Relaxed surfaces of BiHg4S2Cl5 (P21)

Miller indices refer to the conventional cell with roughly a = 8.3 Å, b = 10.7 Å, c = 9.0 Å, beta = 113.2°. A slab's termination, or an adsorbate's site, needn't be the most stable one. Unless it was free, the lattice is the bulk crystal's, which may come from another functional.

A (10-2) slab (6 Bi, 30 Cl, 24 Hg and 12 S atoms), relaxed in r2SCAN+rVV10:
72
Lattice="10.3736 0 0 0 15.0491 0 0 0 29.5965" pbc="T T F"
Cl 4.307 1.43 7.715
Cl 0.558 1.702 7.977
Hg 2.736 3.255 8.339
S 2.4 11.188 9.312
Hg 0.029 11.285 9.544
Cl 7.716 1.101 9.606
S 8.028 11.267 9.649
Hg 2.63 5.315 9.859
Cl 5.186 13.678 10.25
Bi 5.196 1.337 10.409
Bi 10.256 1.59 10.525
Hg 2.72 9.14 10.477
Cl 0.118 13.948 10.476
Cl 5.381 3.994 10.713
Cl 10.152 4.274 10.681
Hg 7.842 9.154 10.732
Cl 2.51 1.603 11.234
Hg 2.778 12.582 11.428
S 7.721 6.964 11.466
Hg 5.387 6.914 11.604
S 2.968 7.05 11.56
Hg 7.788 12.757 11.657
Cl 4.98 10.25 11.965
Cl 0.5 10.05 12.276
Cl 5.538 1.17 13.021
Cl 9.98 1.311 13.291
S 2.28 4.449 13.589
Hg 10.236 4.465 13.56
Hg 2.671 13.828 13.677
S 7.852 4.512 13.907
Hg 7.715 14.046 13.884
Cl 7.804 10.048 14.065
Hg 2.491 2.296 14.583
Cl 5.219 7.117 14.622
Cl 10.346 7.287 14.598
Bi 5.207 9.842 14.704
Bi 0.02 9.925 14.893
Hg 7.677 2.421 15.013
Cl 5.159 12.48 14.998
Cl 0.033 12.65 14.974
Cl 2.617 9.719 15.532
S 2.666 0.206 15.689
Hg 2.529 5.72 15.713
Hg 7.857 5.938 15.92
Hg 5.049 0.253 16.037
S 7.467 0.269 16.008
Cl 4.793 3.407 16.305
Cl 0.351 3.548 16.575
Cl 5.686 9.717 17.321
Cl 10.167 9.517 17.631
Hg 2.601 7.01 17.939
S 8.155 12.717 18.036
Hg 0.2 12.853 17.992
S 2.534 12.803 18.13
Hg 7.965 7.185 18.168
Cl 7.697 3.115 18.363
Cl 4.966 0.444 18.915
Cl 0.195 0.724 18.884
Hg 2.655 10.613 18.864
Bi 5.069 3.128 19.072
Cl 5.305 5.819 19.121
Hg 7.907 10.627 19.12
Bi 0.009 3.381 19.188
Cl 0 6.089 19.347
Hg 7.817 14.452 19.737
S 2.842 8.499 19.948
Cl 2.529 3.617 19.99
Hg 5.216 8.481 20.052
S 7.587 8.579 20.285
Hg 7.923 1.463 21.257
Cl 5.745 3.016 21.62
Cl 9.494 3.288 21.882

A (10-1) slab (4 Bi, 20 Cl, 16 Hg and 8 S atoms), relaxed in r2SCAN+rVV10 with the first 17 atoms held:
48
Lattice="9.3404 0 0 0 10.3736 0 0 0 27.9164" pbc="T T F"
Cl 1.502 10.356 11.63
Cl 1.645 5.215 11.733
Cl 4.38 7.744 12.08
Bi 4.097 5.162 12.671
Bi 4.003 10.349 12.777
Cl 3.72 2.557 13.369
Cl 6.454 0.029 13.716
Cl 6.598 5.169 13.818
Hg 0.053 10.36 14.098
S 0.045 2.385 14.171
S 9.251 7.986 14.402
Cl 3.108 5.614 15.055
Cl 3.051 10.1 15.342
Hg 7.284 2.605 15.46
Hg 7.051 7.857 15.504
Hg 1.506 2.618 16.017
Hg 1.303 7.805 16.3
S 5.317 2.371 7.18
S 5.179 7.99 7.416
Hg 5.563 10.368 7.44
Cl 8.236 5.286 8.201
Cl 8.14 10.205 8.336
Hg 3.326 2.571 8.688
Hg 3.144 7.909 8.812
Hg 6.92 2.82 8.921
Hg 6.804 7.618 9.142
Hg 1.04 2.666 9.904
Cl 4.883 4.883 10.011
Hg 0.867 7.793 10.025
Cl 4.881 0.498 10.332
S 8.167 2.755 10.977
Hg 8.096 5.148 11.228
S 8.055 7.558 11.186
Hg 5.109 2.579 16.843
Hg 4.883 7.884 16.899
Cl 8.907 4.831 17.22
Cl 8.93 0.407 17.307
S 2.891 2.789 17.931
Hg 2.797 5.183 18.158
S 2.746 7.586 18.17
Cl 5.454 10.349 18.352
Cl 5.633 5.419 18.596
Cl 8.529 7.773 18.956
Bi 7.974 0.052 19.605
Bi 8.13 5.179 19.598
Cl 7.238 2.623 19.848
Cl 0.881 0.455 20.624
Cl 1.159 4.804 20.564

A (12-1) slab (6 Bi, 30 Cl, 24 Hg and 12 S atoms), relaxed in r2SCAN+rVV10 with the first 24 atoms held:
72
Lattice="9.3404 0 0 1.2407 17.2138 0 0 0 26.2794" pbc="T T F"
Cl 0.999 5.05 11.369
Cl 9.01 1.027 11.455
S 5.335 0.283 11.801
Cl 6.232 13.85 12.101
Hg 3.997 4.214 12.326
S 1.151 8.955 12.271
Cl 2.742 12.595 12.492
Cl 6.936 3.934 12.59
Hg 8.292 7.997 12.832
Hg 4.475 16.601 12.753
Bi 9.387 3.153 13.113
Hg 8.037 16.163 13.099
Bi 5.244 11.676 13.177
Hg 2.544 7.331 13.269
Hg 6.106 6.878 13.595
Hg 2.289 15.56 13.62
Cl 2.548 2.242 13.81
Cl 7.695 10.959 13.785
Hg 1.294 10.628 13.982
S 4.005 5.718 14.196
S 9.43 14.759 14.388
Cl 4.292 9.479 14.525
Cl 9.67 5.181 14.817
Cl 8.399 1.523 14.91
Cl 7.127 10.057 7.214
Cl 5.144 6.471 7.346
Cl 3.2 9.842 7.735
S 1.144 6.608 7.865
S 6.592 14.272 8.188
Cl 0.93 2.511 8.343
Cl 6.867 0.947 8.467
Hg 8.614 5.21 8.717
Bi 5.406 8.695 8.691
Hg 0.675 8.813 8.814
Hg 4.369 13.514 8.922
Bi 0.026 0.205 9.029
Hg 7.877 12.419 9
Hg 2.85 5.356 9.061
Hg 6.389 4.117 9.426
Hg 2.165 12.337 9.487
Cl 3.753 16.515 9.572
S 9.532 10.963 9.925
Hg 6.782 15.992 9.9
S 4.073 3.475 10.028
Cl 7.611 7.74 10.078
Cl 9.663 15.045 10.231
Cl 5.624 10.848 10.525
Cl 4.093 7.355 10.784
Cl 4.944 12.835 15.53
Cl 6.343 16.8 15.475
S 1.191 11.93 16
S 5.188 2.984 16.119
Hg 9.285 15.806 16.542
Cl 2.873 15.773 16.643
Hg 5.997 5.072 16.751
Hg 2.9 2.448 16.938
Hg 8.292 11.16 16.869
Cl 6.951 7.194 16.96
Hg 2.701 10.68 17.339
Hg 6.44 1.429 17.407
Bi 5.302 14.964 17.495
Hg 0.71 1.311 17.635
Bi 0.588 6.381 17.566
Hg 6.04 10.246 17.761
Cl 2.861 5.358 18.028
Cl 7.827 13.935 17.963
Cl 8.679 4.379 18.415
S 8.087 0.094 18.467
S 4.035 9.301 18.613
Cl 5.543 17.097 18.976
Cl 4.253 13.308 19.095
Cl 9.768 7.779 19.581

A (001) slab (4 Bi, 20 Cl, 16 Hg and 8 S atoms), relaxed in r2SCAN+rVV10 with the first 18 atoms held:
48
Lattice="7.9735 0 0 0 10.3736 0 0 0 29.1139" pbc="T T F"
Cl 6.225 5.46 11.61
S 4.087 2.387 13.048
Hg 3.898 0.014 13.325
Hg 6.429 2.569 13.284
S 3.956 7.988 13.281
S 0.788 2.802 13.605
Hg 0.846 5.201 13.561
Hg 6.289 7.756 13.602
S 0.657 7.574 13.838
Cl 6.492 0.273 15.276
Cl 6.273 4.759 15.471
Cl 2.508 0.018 15.826
Cl 2.669 5.158 15.898
Hg 0.745 2.582 16.069
Hg 0.825 7.703 16.292
Cl 5.132 7.816 16.854
Bi 4.766 0.024 17.398
Bi 4.722 5.211 17.533
Cl 1.452 0.671 6.808
Cl 1.751 4.542 7.525
Cl 5.574 0.118 7.634
Cl 5.766 4.61 7.663
Hg 2.948 1.843 8.31
Cl 7.88 7.659 8.382
Hg 4.542 6.439 8.795
Bi 7.689 10.233 8.993
Bi 0.015 5.023 9.355
Cl 7.707 2.48 10.094
Hg 3.858 2.427 10.617
Hg 3.784 7.949 10.731
Cl 2.013 9.952 10.825
Cl 2.126 5.183 11.007
Cl 6.266 9.856 11.162
Cl 4.267 2.616 18.001
Hg 0.678 2.608 18.644
Hg 0.753 7.666 18.868
Cl 6.9 10.365 18.965
Cl 6.988 5.175 19.092
Cl 3.247 9.958 19.532
Cl 2.855 5.382 19.623
S 0.889 2.363 21.125
Hg 0.759 10.359 21.19
Hg 3.259 2.552 21.297
S 0.74 7.984 21.361
Hg 3.107 7.672 21.633
S 5.51 2.761 21.787
Hg 5.434 5.11 21.849
S 5.366 7.439 22.11

A (100) slab (4 Bi, 20 Cl, 16 Hg and 8 S atoms), relaxed in r2SCAN+rVV10 with the first 18 atoms held:
48
Lattice="8.6698 0 0 0 10.3736 0 0 0 30.0083" pbc="T T F"
Cl 6.249 5.614 11.98
Cl 5.986 10.1 12.111
S 3.855 2.8 13.559
Hg 3.528 5.173 13.632
S 3.59 7.572 13.594
Cl 0.682 0.029 13.814
Cl 0.688 5.169 13.99
Hg 5.893 7.792 14.472
Hg 6.071 2.67 14.63
Hg 8.299 7.857 15.379
Hg 8.476 2.605 15.536
Cl 5.011 10.356 16.018
Cl 5.018 5.215 16.194
S 2.11 2.385 16.414
S 1.844 7.986 16.449
Hg 2.172 10.36 16.376
Cl 8.383 4.914 17.897
Cl 8.121 0.427 18.028
Hg 0.499 3.156 8.244
Hg 2.952 2.469 8.412
Cl 8.152 0.362 8.619
Cl 7.542 4.904 8.772
S 5.281 2.172 9.021
S 4.701 7.853 8.984
Hg 5.097 10.138 9.05
Cl 2.676 4.769 10.582
Cl 2.467 0.535 10.759
Cl 0.732 7.743 10.944
Hg 4.094 7.751 11.243
Hg 4.682 2.533 11.336
Bi 8.605 10.347 11.262
Bi 0.055 5.202 11.37
Cl 8.009 2.582 11.636
Cl 6.36 7.768 18.373
Bi 5.644 0.015 18.638
Bi 5.764 5.16 18.747
Hg 1.017 7.72 18.673
Hg 1.606 2.565 18.765
Cl 4.968 2.556 19.065
Cl 3.233 5.722 19.25
Cl 3.024 9.956 19.426
S 0.999 2.666 21.025
Hg 0.602 4.951 20.958
S 0.419 7.359 20.988
Cl 6.827 10.09 21.236
Cl 6.217 5.549 21.389
Hg 2.748 7.656 21.596
Hg 5.201 8.343 21.764

A (10-1) slab (6 Bi, 30 Cl, 24 Hg and 12 S atoms), relaxed in r2SCAN+rVV10 with the first 30 atoms held:
72
Lattice="9.3404 0 0 0 10.3736 0 0 0 34.7849" pbc="T T F"
Cl 3.72 2.557 13.369
Cl 6.454 0.029 13.716
Cl 6.598 5.169 13.818
Hg 0.053 10.36 14.098
S 0.045 2.385 14.171
S 9.251 7.986 14.402
Cl 3.108 5.614 15.055
Cl 3.051 10.1 15.342
Hg 7.284 2.605 15.46
Hg 7.051 7.857 15.504
Hg 1.506 2.618 16.017
Hg 1.303 7.805 16.3
Hg 5.098 2.67 16.813
Hg 4.865 7.792 16.857
Cl 9.098 4.914 16.975
Cl 9.041 0.427 17.262
S 2.899 2.8 17.914
S 2.764 7.572 18.146
Hg 2.756 5.173 18.218
Cl 5.552 10.356 18.499
Cl 5.695 5.215 18.601
Cl 8.43 7.744 18.948
Bi 8.147 5.162 19.54
Bi 8.053 10.349 19.646
Cl 7.77 2.557 20.237
Cl 1.164 0.029 20.584
Cl 1.307 5.169 20.686
S 4.095 2.385 21.039
Hg 4.103 10.36 20.967
S 3.96 7.986 21.271
S 5.335 2.352 7.17
S 5.183 7.973 7.41
Hg 5.572 10.349 7.434
Cl 8.243 5.275 8.192
Cl 8.149 10.177 8.334
Hg 3.338 2.555 8.67
Hg 3.134 7.907 8.787
Hg 6.94 2.794 8.912
Hg 6.802 7.597 9.141
Hg 1.057 2.651 9.892
Cl 4.912 4.836 10.025
Hg 0.859 7.793 10.001
Cl 4.895 0.532 10.348
S 8.186 2.736 10.968
Hg 8.123 5.129 11.208
S 8.062 7.537 11.181
Cl 1.483 10.349 11.601
Cl 1.661 5.204 11.694
Cl 4.42 7.75 11.945
Bi 4.132 5.166 12.656
Bi 3.995 10.338 12.769
Cl 7.067 5.576 21.927
Cl 7.042 10.15 22.227
Hg 1.949 2.558 22.331
Hg 1.715 7.899 22.379
Hg 5.609 2.583 22.868
Hg 5.338 7.832 23.2
Hg 9.137 2.559 23.742
Hg 8.89 7.897 23.778
Cl 3.624 4.803 24.097
Cl 3.619 0.412 24.185
S 6.931 2.782 24.825
Hg 6.829 5.18 25.032
S 6.779 7.587 25.069
Cl 0.143 10.342 25.241
Cl 0.338 5.401 25.418
Cl 3.207 7.764 25.803
Bi 2.668 0.048 26.483
Bi 2.823 5.17 26.456
Cl 1.919 2.612 26.729
Cl 5.19 4.803 27.435
Cl 4.915 0.452 27.506
